Relaxed structures: P63/mmc Mg(0001) on I4/m Ti5Se4(110)

14 cells of Mg(0001) on 5 of Ti5Se4(110), with [01-10] along [1-15]; the film is strained by +1.8% and −2.3% in the plane and +0.2% along its normal. The learned potential PET-MAD placed the film on the substrate, for up to three pairs of terminations. DFT then relaxed up to 6 Å on each side of the interface, with the rest of the substrate held and the rest of the film rigid, and the same atoms of each slab alone.

The interface (Mg70Se40Ti50), relaxed in r2SCAN+rVV10:
160
Lattice="-8.7117 -6.8293 0 8.7117 -6.8293 0 0 0 38.4" pbc="T T F"
Se -0.001 -12.202 7.153
Se -5.228 -5.372 7.153
Se -1.743 -5.372 7.153
Se 1.741 -5.372 7.153
Se 5.226 -5.372 7.153
Ti -6.971 -7.237 7.457
Ti -3.487 -7.237 7.457
Ti -0.002 -7.237 7.457
Ti 3.483 -7.237 7.457
Ti 6.968 -7.237 7.457
Se -5.228 -9.071 7.9
Se -1.743 -9.071 7.9
Se 1.742 -9.071 7.9
Se 5.226 -9.071 7.9
Se -0.001 -2.242 7.9
Ti -1.742 -11.413 8.925
Ti 1.742 -11.413 8.925
Ti -3.485 -4.584 8.925
Ti 0 -4.584 8.925
Ti 3.485 -4.584 8.925
Ti 0.001 -13.646 9.43
Ti -5.226 -6.817 9.43
Ti -1.741 -6.817 9.43
Ti 1.743 -6.817 9.43
Ti 5.228 -6.817 9.43
Ti -3.485 -9.019 9.834
Ti 0 -9.019 9.834
Ti 3.484 -9.019 9.834
Ti -1.743 -2.189 9.834
Ti 1.742 -2.189 9.834
Se -0.001 -11.386 10.855
Se -5.228 -4.556 10.855
Se -1.744 -4.556 10.855
Se 1.741 -4.556 10.855
Se 5.226 -4.556 10.855
Se -5.227 -8.299 11.643
Se -1.742 -8.299 11.643
Se 1.742 -8.299 11.643
Se 5.227 -8.299 11.643
Ti -6.969 -6.383 11.588
Ti -3.485 -6.383 11.588
Ti 0 -6.383 11.588
Ti 3.485 -6.383 11.588
Ti 6.969 -6.383 11.588
Se 0 -1.47 11.643
Se -1.742 -12.182 13.946
Se 3.484 -5.351 13.947
Se 1.741 -12.184 13.95
Ti -5.227 -7.266 14.012
Ti -1.74 -7.264 14.015
Ti 1.743 -7.264 14.015
Ti 5.225 -7.266 14.016
Se -3.487 -5.355 13.954
Se 0 -5.351 13.953
Ti -0.001 -0.439 14.016
Se -3.485 -9.072 14.714
Se 0.002 -9.072 14.717
Se 3.485 -9.078 14.717
Se -1.745 -2.253 14.717
Se 1.743 -2.25 14.715
Ti 0.002 -11.433 15.745
Ti 5.229 -4.603 15.745
Ti -5.232 -4.609 15.759
Ti -1.746 -4.615 15.766
Ti 1.751 -4.61 15.759
Ti -6.978 -6.834 16.199
Ti -3.49 -6.831 16.199
Ti 0.005 -6.827 16.197
Ti 3.497 -6.827 16.196
Ti 6.971 -6.831 16.196
Ti -5.226 -9.061 16.613
Ti 1.745 -9.058 16.62
Ti 5.224 -9.075 16.619
Ti -1.745 -9.046 16.615
Ti 0.001 -2.246 16.612
Se -1.74 -11.396 17.629
Se 1.721 -11.412 17.644
Se -3.503 -4.594 17.662
Se 0.004 -4.587 17.658
Se 3.507 -4.578 17.651
Ti -0.034 -13.181 18.394
Se -3.481 -8.308 18.437
Se 0.016 -8.31 18.435
Se 3.505 -8.31 18.427
Ti -5.267 -6.358 18.383
Ti -1.731 -6.356 18.382
Ti 1.778 -6.355 18.365
Ti 5.274 -6.356 18.388
Se -1.733 -1.508 18.41
Se 1.736 -1.493 18.423
Mg -3.665 -10.616 20.745
Mg -0.518 -10.123 20.756
Mg 2.602 -9.564 20.848
Mg 1.941 -4.215 20.842
Mg 1.462 -12.458 20.92
Mg 5.707 -9.002 20.868
Mg -4.148 -5.133 20.898
Mg -1.114 -4.646 20.901
Mg 0.117 -1.703 20.877
Mg -5.496 -8.109 20.952
Mg -2.451 -7.625 21.015
Mg 0.598 -7.113 20.99
Mg 3.744 -6.62 20.967
Mg 6.97 -6.117 20.968
Mg -2.23 -9.471 23.434
Mg 3.382 -3.11 23.443
Mg -0.341 -11.863 23.528
Mg 2.769 -11.364 23.526
Mg 0.87 -8.958 23.454
Mg 3.987 -8.452 23.487
Mg 7.113 -7.966 23.506
Mg -7.199 -7.482 23.519
Mg -4.101 -6.989 23.548
Mg 2.113 -6.007 23.549
Mg 5.239 -5.528 23.531
Mg -2.84 -4.042 23.508
Mg 0.272 -3.564 23.475
Mg -0.998 -6.491 23.564
Mg 1.361 -12.495 26.083
Mg -3.617 -10.543 26.083
Mg -0.506 -10.056 26.083
Mg 2.605 -9.568 26.083
Mg 5.717 -9.08 26.083
Mg -5.484 -8.104 26.083
Mg -2.373 -7.617 26.083
Mg 0.738 -7.129 26.083
Mg 3.85 -6.641 26.083
Mg 6.961 -6.153 26.083
Mg -4.24 -5.178 26.083
Mg -1.128 -4.69 26.083
Mg 1.983 -4.202 26.083
Mg 0.116 -1.763 26.083
Mg -0.348 -11.857 28.681
Mg 2.763 -11.369 28.681
Mg -2.215 -9.418 28.681
Mg 0.896 -8.93 28.681
Mg 4.008 -8.443 28.681
Mg 7.119 -7.955 28.681
Mg -7.193 -7.467 28.681
Mg -4.082 -6.979 28.681
Mg -0.971 -6.491 28.681
Mg 2.141 -6.004 28.681
Mg 5.252 -5.516 28.681
Mg -2.837 -4.052 28.681
Mg 0.274 -3.564 28.681
Mg 3.385 -3.077 28.681
Mg 1.36 -12.495 31.301
Mg -3.618 -10.544 31.301
Mg -0.506 -10.056 31.301
Mg 2.605 -9.569 31.301
Mg 5.716 -9.081 31.301
Mg -5.484 -8.105 31.301
Mg -2.373 -7.617 31.301
Mg 0.738 -7.13 31.301
Mg 3.849 -6.642 31.301
Mg 6.961 -6.154 31.301
Mg -4.24 -5.178 31.301
Mg -1.129 -4.691 31.301
Mg 1.983 -4.203 31.301
Mg 0.116 -1.764 31.301

The strained slab of P63/mmc Mg(0001) alone (Mg70), relaxed in r2SCAN+rVV10:
70
Lattice="-8.7117 -6.8293 0 8.7117 -6.8293 0 0 0 24" pbc="T T F"
Mg 1.347 -12.504 6.79
Mg -3.631 -10.555 6.787
Mg -0.519 -10.069 6.787
Mg 2.592 -9.58 6.785
Mg 5.703 -9.093 6.789
Mg -5.497 -8.116 6.786
Mg -2.387 -7.629 6.787
Mg 0.725 -7.141 6.788
Mg 3.836 -6.655 6.789
Mg 6.946 -6.165 6.786
Mg -4.252 -5.188 6.796
Mg -1.141 -4.701 6.789
Mg 1.971 -4.214 6.787
Mg 0.104 -1.775 6.79
Mg -0.369 -11.874 9.406
Mg 2.743 -11.386 9.406
Mg -2.235 -9.434 9.405
Mg 0.876 -8.947 9.404
Mg 3.987 -8.461 9.405
Mg 7.099 -7.972 9.404
Mg -7.213 -7.483 9.405
Mg -4.102 -6.997 9.407
Mg -0.991 -6.509 9.405
Mg 2.121 -6.02 9.405
Mg 5.232 -5.533 9.405
Mg -2.857 -4.069 9.408
Mg 0.255 -3.583 9.407
Mg 3.364 -3.093 9.405
Mg 1.35 -12.507 11.998
Mg -3.628 -10.556 11.998
Mg -0.516 -10.068 11.998
Mg 2.595 -9.58 11.998
Mg 5.706 -9.092 11.998
Mg -5.495 -8.117 11.998
Mg -2.383 -7.629 11.998
Mg 0.728 -7.141 11.998
Mg 3.839 -6.653 11.998
Mg 6.951 -6.166 11.998
Mg -4.25 -5.19 11.998
Mg -1.139 -4.702 11.998
Mg 1.973 -4.214 11.998
Mg 0.106 -1.775 11.998
Mg -0.359 -11.87 14.596
Mg 2.753 -11.382 14.596
Mg -2.225 -9.431 14.596
Mg 0.886 -8.943 14.596
Mg 3.997 -8.455 14.596
Mg 7.108 -7.967 14.596
Mg -7.204 -7.479 14.596
Mg -4.092 -6.992 14.596
Mg -0.981 -6.504 14.596
Mg 2.13 -6.016 14.596
Mg 5.242 -5.528 14.596
Mg -2.848 -4.065 14.596
Mg 0.264 -3.577 14.596
Mg 3.375 -3.089 14.596
Mg 1.35 -12.508 17.215
Mg -3.628 -10.557 17.215
Mg -0.517 -10.069 17.215
Mg 2.595 -9.581 17.215
Mg 5.706 -9.093 17.215
Mg -5.495 -8.118 17.215
Mg -2.384 -7.63 17.215
Mg 0.728 -7.142 17.215
Mg 3.839 -6.654 17.215
Mg 6.95 -6.166 17.215
Mg -4.25 -5.191 17.215
Mg -1.139 -4.703 17.215
Mg 1.972 -4.215 17.215
Mg 0.105 -1.776 17.215
